Relaxed structures from a DFT study of the etch step (*O)2SiF2 + H(g) → (*O)SiHF2 + *O• (H• breaking the Si-O back bond, from the Si side; once the site has reacted with 1 HF) on α-cristobalite SiO2(101) with 4.9 single silanols per nm²

They can include metastable forms and reference structures, such as a clean host or a free molecule. Learned potentials proposed many of the starting structures, and made any amorphous part.

A slab (F2H17O63Si32, net moment 1 μB), relaxed in r2SCAN+rVV10 with the first 40 atoms held:
114
Lattice="12.8567 0 0 -2.0524 12.6918 0 0 0 25" pbc="T T F"
H 7.08 2.814 6
H 3.353 5.987 6
H -0.375 9.16 6
H 8.755 12.333 6
H 1.73 0.184 6.474
H 10.859 3.357 6.474
H 7.132 6.53 6.474
H 3.405 9.703 6.474
O 5.86 1.102 7.332
O 2.133 4.275 7.332
O 11.262 7.448 7.332
O 7.535 10.621 7.332
Si 6.589 2.542 7.355
Si 2.862 5.715 7.355
Si -0.866 8.888 7.355
Si 8.264 12.061 7.355
Si 2.254 0.295 7.843
O 9.267 0.518 7.774
Si 11.383 3.467 7.843
O 5.539 3.691 7.774
Si 7.656 6.64 7.843
O 1.812 6.864 7.774
Si 3.929 9.813 7.843
O 10.941 10.037 7.774
O 0 2.816 7.898
O 9.129 5.989 7.898
O 5.402 9.162 7.898
O 1.675 12.335 7.898
Si 5.232 0.017 8.345
O 2.383 1.84 8.29
Si 1.505 3.19 8.345
O 11.512 5.013 8.29
Si 10.634 6.363 8.345
O 7.785 8.186 8.29
Si 6.907 9.536 8.345
O 4.058 11.358 8.29
O 7.806 2.577 8.414
O 4.078 5.75 8.414
O 0.351 8.923 8.414
O 9.481 12.096 8.414
Si 9.106 1.72 8.849
O 10.407 2.672 8.866
Si 5.379 4.893 8.851
O 6.678 5.849 8.86
Si 1.649 8.064 8.852
O 2.95 9.023 8.861
Si 10.78 11.237 8.852
O -0.773 12.192 8.861
O 5.268 0.623 9.849
O 1.516 3.856 9.811
O 10.644 7.033 9.812
O 6.949 10.155 9.826
O 8.905 1.121 10.347
O 5.206 4.3 10.342
O 1.453 7.486 10.346
O 10.584 10.673 10.351
H 5.329 11.949 10.776
O 0.013 2.251 11.234
Si 0.814 3.658 11.244
O 9.062 5.516 11.24
Si 9.934 6.879 11.249
Si 4.552 0.509 11.296
Si 6.222 10.002 11.263
O 5.427 8.599 11.353
O 5.174 11.236 11.406
O 1.734 11.785 11.38
O 3.511 1.731 11.515
O -0.194 4.882 11.545
O 8.978 8.139 11.557
Si 9.402 1.484 11.856
Si 5.659 4.559 11.878
Si 1.915 7.715 11.883
Si 11.052 10.935 11.881
O 9.564 3.076 12.044
O 3.375 7.089 12.139
O -0.339 10.316 12.132
O 10.836 0.83 12.172
O 7.126 3.941 12.167
O 5.772 6.132 12.195
O 2.033 9.288 12.226
O -1.683 12.513 12.197
Si 8.668 4.39 12.339
O 5.672 0.692 12.443
Si 12.396 1.191 12.373
O 1.966 3.685 12.38
O 11.091 6.844 12.383
Si 4.916 7.486 12.421
O 7.374 10.077 12.395
Si 1.21 10.66 12.424
Si 3.297 2.826 12.703
Si -0.44 5.979 12.716
Si 8.703 9.222 12.738
O 4.584 3.796 12.816
O 0.835 6.967 12.83
O 8.318 0.868 12.875
O 9.978 10.214 12.851
Si 6.874 0.575 13.486
O -0.197 1.847 13.839
O 8.947 4.961 13.833
O 5.064 8.035 13.933
O 1.412 11.228 13.935
O 2.931 2.105 14.115
H 9.869 4.955 14.126
O -0.805 5.229 14.116
O 8.355 8.473 14.137
H 0.712 1.789 14.166
H 5.95 8.248 14.249
F 4.787 11.872 14.212
H -0.361 4.398 14.317
H 8.821 7.662 14.36
H 3.561 1.505 14.531
H 2.12 10.835 14.451
F 6.593 1.637 14.617
H 4.54 0.379 15.789

A slab (F2H17O63Si32, net moment 1 μB), relaxed in r2SCAN+rVV10 with the first 40 atoms held:
114
Lattice="12.8567 0 0 -2.0524 12.6918 0 0 0 25" pbc="T T F"
H 7.08 2.814 6
H 3.353 5.987 6
H -0.375 9.16 6
H 8.755 12.333 6
H 1.73 0.184 6.474
H 10.859 3.357 6.474
H 7.132 6.53 6.474
H 3.405 9.703 6.474
O 5.86 1.102 7.332
O 2.133 4.275 7.332
O 11.262 7.448 7.332
O 7.535 10.621 7.332
Si 6.589 2.542 7.355
Si 2.862 5.715 7.355
Si -0.866 8.888 7.355
Si 8.264 12.061 7.355
Si 2.254 0.295 7.843
O 9.267 0.518 7.774
Si 11.383 3.467 7.843
O 5.539 3.691 7.774
Si 7.656 6.64 7.843
O 1.812 6.864 7.774
Si 3.929 9.813 7.843
O 10.941 10.037 7.774
O 0 2.816 7.898
O 9.129 5.989 7.898
O 5.402 9.162 7.898
O 1.675 12.335 7.898
Si 5.232 0.017 8.345
O 2.383 1.84 8.29
Si 1.505 3.19 8.345
O 11.512 5.013 8.29
Si 10.634 6.363 8.345
O 7.785 8.186 8.29
Si 6.907 9.536 8.345
O 4.058 11.358 8.29
O 7.806 2.577 8.414
O 4.078 5.75 8.414
O 0.351 8.923 8.414
O 9.481 12.096 8.414
Si 9.106 1.72 8.849
O 10.407 2.673 8.865
Si 5.379 4.893 8.852
O 6.678 5.849 8.86
Si 1.649 8.065 8.854
O 2.951 9.023 8.862
Si 10.779 11.237 8.852
O -0.773 12.191 8.862
O 5.277 0.618 9.85
O 1.516 3.852 9.813
O 10.642 7.032 9.812
O 6.952 10.151 9.827
O 8.906 1.122 10.347
O 5.203 4.299 10.342
O 10.573 10.673 10.348
O 1.45 7.504 10.354
H 5.334 11.945 10.742
O 0.014 2.244 11.234
Si 0.816 3.65 11.246
O 9.058 5.513 11.237
Si 9.931 6.876 11.248
Si 4.556 0.499 11.292
Si 6.222 10.005 11.262
O 5.423 8.604 11.36
O 5.18 11.246 11.389
O 1.721 11.782 11.361
O 3.521 1.727 11.504
O -0.192 4.875 11.548
O 8.974 8.134 11.559
Si 9.396 1.485 11.859
Si 5.652 4.559 11.88
Si 1.907 7.723 11.895
Si 11.044 10.929 11.877
O 9.559 3.076 12.047
O 3.369 7.101 12.146
O -0.347 10.303 12.113
O 10.832 0.831 12.176
O 7.12 3.944 12.17
O 5.76 6.133 12.194
O -1.689 12.506 12.199
Si 8.662 4.39 12.34
O 2.014 9.291 12.271
Si 12.393 1.187 12.374
O 1.967 3.673 12.384
O 11.087 6.836 12.382
Si 4.911 7.49 12.427
O 7.373 10.08 12.395
Si 1.195 10.671 12.417
O 5.665 0.662 12.451
Si 3.3 2.811 12.699
Si -0.444 5.971 12.717
Si 8.698 9.218 12.738
O 4.578 3.792 12.816
O 0.828 6.961 12.835
O 8.308 0.874 12.874
O 9.976 10.207 12.852
Si 6.876 0.518 13.483
O -0.196 1.842 13.84
O 8.942 4.967 13.832
O 5.063 8.032 13.94
O 1.408 11.317 13.897
O 2.94 2.067 14.101
H 9.864 4.956 14.127
O -0.811 5.221 14.116
O 8.349 8.468 14.136
H 0.717 1.789 14.158
F 4.839 11.794 14.16
H -0.371 4.388 14.316
H 8.793 7.641 14.344
H 5.946 8.261 14.252
H 3.514 1.365 14.422
H 1.804 10.76 14.57
F 6.569 1.534 14.65
H 6.897 1.544 17.453

A slab (F2H17O63Si32, net moment 1 μB), relaxed in r2SCAN+rVV10 with the first 40 atoms held:
114
Lattice="12.8567 0 0 -2.0524 12.6918 0 0 0 25" pbc="T T F"
H 7.08 2.814 6
H 3.353 5.987 6
H -0.375 9.16 6
H 8.755 12.333 6
H 1.73 0.184 6.474
H 10.859 3.357 6.474
H 7.132 6.53 6.474
H 3.405 9.703 6.474
O 5.86 1.102 7.332
O 2.133 4.275 7.332
O 11.262 7.448 7.332
O 7.535 10.621 7.332
Si 6.589 2.542 7.355
Si 2.862 5.715 7.355
Si -0.866 8.888 7.355
Si 8.264 12.061 7.355
Si 2.254 0.295 7.843
O 9.267 0.518 7.774
Si 11.383 3.467 7.843
O 5.539 3.691 7.774
Si 7.656 6.64 7.843
O 1.812 6.864 7.774
Si 3.929 9.813 7.843
O 10.941 10.037 7.774
O 0 2.816 7.898
O 9.129 5.989 7.898
O 5.402 9.162 7.898
O 1.675 12.335 7.898
Si 5.232 0.017 8.345
O 2.383 1.84 8.29
Si 1.505 3.19 8.345
O 11.512 5.013 8.29
Si 10.634 6.363 8.345
O 7.785 8.186 8.29
Si 6.907 9.536 8.345
O 4.058 11.358 8.29
O 7.806 2.577 8.414
O 4.078 5.75 8.414
O 0.351 8.923 8.414
O 9.481 12.096 8.414
Si 9.107 1.72 8.848
O 10.407 2.676 8.864
Si 5.379 4.892 8.851
O 6.68 5.847 8.861
Si 1.649 8.063 8.852
O 2.95 9.02 8.863
Si 10.778 11.237 8.851
O -0.776 12.194 8.863
O 5.232 0.623 9.848
O 1.541 3.857 9.812
O 10.66 7.04 9.808
O 6.909 10.169 9.826
O 5.206 4.297 10.343
O 1.45 7.466 10.34
O 10.57 10.668 10.347
O 8.944 1.148 10.357
O 0.129 2.193 11.234
O 9.134 5.471 11.223
Si 9.971 6.855 11.249
O 1.657 11.679 11.242
Si 4.527 0.377 11.273
Si 0.879 3.626 11.257
O 5.429 8.561 11.287
Si 6.192 9.989 11.267
O 5.105 11.157 11.543
O 3.604 1.655 11.646
O -0.161 4.813 11.591
O 8.991 8.09 11.576
Si 9.482 1.472 11.845
H 5.447 12.013 11.835
Si 5.7 4.55 11.867
Si 1.935 7.679 11.872
Si 11.051 10.884 11.878
O 10.922 0.815 12.128
O 9.611 3.051 12.129
O 7.171 3.934 12.125
O 3.398 7.051 12.108
O -0.365 10.203 12.112
O 5.81 6.122 12.189
O 2.043 9.249 12.221
O -1.62 12.453 12.221
Si 8.704 4.377 12.338
Si 12.481 1.147 12.368
O 2.045 3.656 12.379
O 11.134 6.816 12.374
Si 4.934 7.47 12.383
O 7.374 10.047 12.376
Si 1.177 10.598 12.369
O 5.587 0.404 12.536
Si -0.409 5.943 12.73
Si 8.694 9.19 12.734
Si 3.368 2.815 12.767
O 4.652 3.785 12.836
O 0.875 6.916 12.832
O 8.414 0.771 12.852
O 9.963 10.191 12.851
O -0.145 1.807 13.838
O 8.95 4.982 13.828
O 5.083 8.046 13.885
O 1.337 11.232 13.854
H 9.871 4.989 14.129
O -0.795 5.223 14.141
O 8.336 8.452 14.138
H 0.755 1.754 14.189
O 2.996 2.153 14.205
H 5.972 8.246 14.203
H 2.227 11.228 14.219
H 8.765 7.616 14.343
Si 7.889 0.769 14.379
H -0.352 4.396 14.36
H 3.609 1.518 14.584
F 6.812 1.898 14.611
F 5.155 12.071 14.674
H 8.987 0.979 15.325

A slab (F2H17O63Si32, net moment 1 μB), relaxed in r2SCAN+rVV10 with the first 40 atoms held:
114
Lattice="12.8567 0 0 -2.0524 12.6918 0 0 0 25" pbc="T T F"
H 7.08 2.814 6
H 3.353 5.987 6
H -0.375 9.16 6
H 8.755 12.333 6
H 1.73 0.184 6.474
H 10.859 3.357 6.474
H 7.132 6.53 6.474
H 3.405 9.703 6.474
O 5.86 1.102 7.332
O 2.133 4.275 7.332
O 11.262 7.448 7.332
O 7.535 10.621 7.332
Si 6.589 2.542 7.355
Si 2.862 5.715 7.355
Si -0.866 8.888 7.355
Si 8.264 12.061 7.355
Si 2.254 0.294 7.843
O 9.266 0.518 7.774
Si 11.383 3.467 7.843
O 5.539 3.691 7.774
Si 7.656 6.64 7.843
O 1.812 6.864 7.774
Si 3.929 9.813 7.843
O 10.942 10.037 7.774
O 0 2.816 7.898
O 9.129 5.989 7.898
O 5.402 9.162 7.898
O 1.675 12.335 7.898
Si 5.232 0.017 8.345
O 2.383 1.84 8.29
Si 1.505 3.19 8.345
O 11.512 5.013 8.29
Si 10.634 6.363 8.345
O 7.785 8.186 8.29
Si 6.907 9.536 8.345
O 4.058 11.358 8.29
O 7.806 2.577 8.414
O 4.078 5.75 8.414
O 0.351 8.923 8.414
O 9.48 12.096 8.414
Si 9.108 1.72 8.849
Si 10.776 11.237 8.849
O 10.409 2.677 8.864
Si 5.378 4.892 8.852
O 6.679 5.847 8.862
Si 1.649 8.064 8.855
O 2.95 9.021 8.864
O -0.774 12.189 8.866
O 1.547 3.857 9.813
O 10.667 7.038 9.808
O 6.913 10.167 9.827
O 5.239 0.605 9.853
O 5.198 4.298 10.344
O 10.538 10.668 10.34
O 8.949 1.156 10.36
O 1.452 7.489 10.352
O 0.183 2.151 11.227
O 9.159 5.431 11.201
Si 9.98 6.824 11.245
Si 4.552 0.384 11.29
Si 0.897 3.603 11.26
O 5.431 8.557 11.289
Si 6.203 9.979 11.271
O 1.684 11.686 11.31
O 3.619 1.664 11.627
O -0.165 4.769 11.6
O 8.984 8.046 11.579
O 5.124 11.152 11.559
H 5.48 12.02 11.796
Si 9.499 1.457 11.851
Si 5.702 4.544 11.866
Si 1.929 7.67 11.891
Si 11.046 10.852 11.864
O -0.364 10.157 12.03
O 10.949 0.809 12.1
O 7.174 3.928 12.104
O 3.399 7.055 12.116
O 9.613 3.031 12.171
O 5.811 6.116 12.192
O -1.612 12.412 12.241
Si 8.707 4.363 12.335
O 2.018 9.23 12.305
Si 12.507 1.121 12.364
O 2.062 3.656 12.383
O 11.143 6.788 12.371
Si 4.938 7.466 12.386
O 7.391 10.022 12.376
Si 1.154 10.587 12.382
O 5.625 0.463 12.54
Si -0.41 5.904 12.734
Si 8.701 9.149 12.735
O 8.446 0.719 12.839
Si 3.38 2.805 12.766
O 4.662 3.778 12.844
O 0.877 6.876 12.834
O 9.981 10.138 12.848
O -0.123 1.795 13.828
O 8.931 5.019 13.808
O 1.283 11.29 13.843
O 5.098 8.042 13.888
H 9.836 4.98 14.149
O -0.793 5.194 14.149
O 8.346 8.406 14.138
H 0.778 1.75 14.178
O 3.012 2.104 14.186
H 5.994 8.208 14.206
Si 7.86 0.692 14.345
H 8.705 7.525 14.288
H -0.384 4.345 14.351
H 3.57 1.377 14.481
F 6.931 1.941 14.604
H 1.313 10.715 14.61
H 5.113 12.134 14.626
F 9.077 0.855 15.341

A slab (F2H17O63Si32, net moment 1 μB), relaxed in r2SCAN+rVV10 with the first 40 atoms held:
114
Lattice="12.8567 0 0 -2.0524 12.6918 0 0 0 25" pbc="T T F"
H 7.08 2.814 6
H 3.353 5.987 6
H -0.375 9.16 6
H 8.755 12.333 6
H 1.73 0.184 6.474
H 10.859 3.357 6.474
H 7.132 6.53 6.474
H 3.405 9.703 6.474
O 5.86 1.102 7.332
O 2.133 4.275 7.332
O 11.262 7.448 7.332
O 7.535 10.621 7.332
Si 6.589 2.542 7.355
Si 2.862 5.715 7.355
Si -0.866 8.888 7.355
Si 8.264 12.061 7.355
Si 2.254 0.295 7.843
O 9.267 0.518 7.774
Si 11.383 3.467 7.843
O 5.539 3.691 7.774
Si 7.656 6.64 7.843
O 1.812 6.864 7.774
Si 3.929 9.813 7.843
O 10.941 10.037 7.774
O 0 2.816 7.898
O 9.129 5.989 7.898
O 5.402 9.162 7.898
O 1.675 12.335 7.898
Si 5.232 0.017 8.345
O 2.383 1.84 8.29
Si 1.505 3.19 8.345
O 11.512 5.013 8.29
Si 10.634 6.363 8.345
O 7.785 8.186 8.29
Si 6.907 9.536 8.345
O 4.058 11.358 8.29
O 7.806 2.577 8.414
O 4.078 5.75 8.414
O 0.351 8.923 8.414
O 9.481 12.096 8.414
Si 9.107 1.72 8.848
O 10.408 2.676 8.864
Si 5.379 4.892 8.851
O 6.68 5.847 8.861
Si 1.649 8.063 8.852
O 2.95 9.02 8.863
Si 10.778 11.237 8.851
O -0.776 12.194 8.863
O 5.231 0.623 9.848
O 1.541 3.856 9.812
O 10.662 7.041 9.807
O 6.911 10.169 9.826
O 5.206 4.296 10.342
O 1.45 7.464 10.339
O 10.569 10.668 10.347
O 8.943 1.151 10.358
O 0.133 2.187 11.234
O 9.14 5.464 11.218
Si 9.973 6.851 11.247
O 1.657 11.673 11.237
Si 4.529 0.37 11.275
Si 0.881 3.621 11.258
O 5.427 8.562 11.285
Si 6.192 9.988 11.266
O 5.108 11.159 11.541
O -0.16 4.806 11.595
O 8.989 8.083 11.577
O 3.61 1.647 11.659
Si 9.482 1.47 11.847
H 5.452 12.014 11.834
Si 5.702 4.551 11.865
Si 1.936 7.676 11.871
Si 11.05 10.88 11.879
O 10.922 0.813 12.125
O 9.612 3.048 12.138
O 7.174 3.935 12.122
O 3.399 7.049 12.107
O -0.365 10.199 12.112
O 5.813 6.123 12.186
O 2.043 9.246 12.22
O -1.622 12.448 12.226
Si 8.707 4.377 12.338
Si 12.481 1.143 12.368
O 2.049 3.65 12.378
O 11.136 6.813 12.372
Si 4.935 7.469 12.382
O 7.375 10.043 12.376
Si 1.176 10.595 12.367
O 5.593 0.386 12.535
Si -0.408 5.939 12.731
Si 8.693 9.183 12.734
Si 3.373 2.815 12.772
O 4.656 3.787 12.836
O 0.877 6.911 12.831
O 8.415 0.767 12.853
O 9.962 10.183 12.85
O -0.148 1.805 13.838
O 8.95 4.991 13.824
O 5.084 8.045 13.884
O 1.336 11.231 13.851
H 9.87 4.995 14.128
O -0.796 5.223 14.143
O 8.336 8.445 14.138
H 0.748 1.748 14.195
O 3.003 2.167 14.216
H 5.973 8.246 14.201
H 2.232 11.266 14.198
H 8.75 7.598 14.331
Si 7.885 0.762 14.378
H -0.355 4.396 14.364
H 3.632 1.563 14.619
F 6.798 1.883 14.606
F 5.159 12.059 14.671
H 8.977 0.98 15.328

A slab (F2H17O63Si32, net moment 1 μB), relaxed in r2SCAN+rVV10 with the first 40 atoms held:
114
Lattice="12.8567 0 0 -2.0524 12.6918 0 0 0 25" pbc="T T F"
H 7.08 2.814 6
H 3.353 5.987 6
H -0.375 9.16 6
H 8.755 12.333 6
H 1.73 0.184 6.474
H 10.859 3.357 6.474
H 7.132 6.53 6.474
H 3.405 9.703 6.474
O 5.86 1.102 7.332
O 2.133 4.275 7.332
O 11.262 7.448 7.332
O 7.535 10.621 7.332
Si 6.589 2.542 7.355
Si 2.862 5.715 7.355
Si -0.866 8.888 7.355
Si 8.264 12.061 7.355
Si 2.254 0.295 7.843
O 9.267 0.518 7.774
Si 11.383 3.467 7.843
O 5.539 3.691 7.774
Si 7.656 6.64 7.843
O 1.812 6.864 7.774
Si 3.929 9.813 7.843
O 10.941 10.037 7.774
O 0 2.816 7.898
O 9.129 5.989 7.898
O 5.402 9.162 7.898
O 1.675 12.335 7.898
Si 5.232 0.017 8.345
O 2.383 1.84 8.29
Si 1.505 3.19 8.345
O 11.512 5.013 8.29
Si 10.634 6.363 8.345
O 7.785 8.186 8.29
Si 6.907 9.536 8.345
O 4.058 11.358 8.29
O 7.806 2.577 8.414
O 4.078 5.75 8.414
O 0.351 8.923 8.414
O 9.481 12.096 8.414
Si 9.107 1.72 8.848
O 10.408 2.676 8.864
Si 5.378 4.892 8.852
O 6.68 5.846 8.862
Si 1.649 8.063 8.852
O 2.95 9.02 8.863
Si 10.779 11.237 8.851
O -0.775 12.194 8.863
O 5.238 0.623 9.846
O 1.54 3.859 9.811
O 10.66 7.037 9.809
O 6.907 10.167 9.827
O 5.201 4.297 10.344
O 1.447 7.472 10.342
O 10.572 10.669 10.348
O 8.941 1.153 10.358
O 0.138 2.187 11.231
O 9.14 5.452 11.217
Si 9.969 6.842 11.247
O 1.671 11.673 11.243
Si 4.525 0.381 11.267
Si 0.879 3.625 11.256
O 5.435 8.548 11.287
Si 6.192 9.979 11.269
O 3.584 1.652 11.619
O -0.167 4.807 11.59
O 8.983 8.073 11.574
O 5.102 11.144 11.55
Si 9.478 1.463 11.849
H 5.447 11.998 11.846
Si 5.691 4.54 11.872
Si 1.93 7.678 11.876
Si 11.05 10.881 11.881
O 10.924 0.815 12.121
O 7.165 3.93 12.123
O 3.393 7.05 12.109
O -0.361 10.209 12.116
O 9.598 3.038 12.158
O 5.798 6.11 12.205
O 2.04 9.246 12.236
O -1.625 12.449 12.231
Si 8.697 4.372 12.342
Si 12.482 1.147 12.367
O 2.045 3.663 12.378
O 11.13 6.81 12.374
Si 4.93 7.464 12.387
O 7.376 10.037 12.377
Si 1.181 10.6 12.372
O 5.572 0.446 12.539
Si -0.414 5.936 12.731
Si 8.694 9.175 12.733
O 8.42 0.737 12.849
Si 3.357 2.8 12.756
O 4.647 3.762 12.836
O 0.869 6.91 12.831
O 9.964 10.175 12.847
O -0.148 1.814 13.835
O 8.937 5.003 13.823
O 5.075 8.05 13.886
O 1.349 11.251 13.852
H 9.855 5.002 14.133
O -0.799 5.215 14.141
O 8.343 8.434 14.137
H 0.756 1.775 14.179
O 2.975 2.107 14.177
H 5.963 8.25 14.206
H 2.234 11.21 14.227
H 8.728 7.569 14.308
Si 7.916 0.723 14.383
H -0.369 4.379 14.351
H 3.507 1.361 14.472
F 6.912 1.907 14.65
F 5.107 12.058 14.65
H 9.035 0.839 15.319
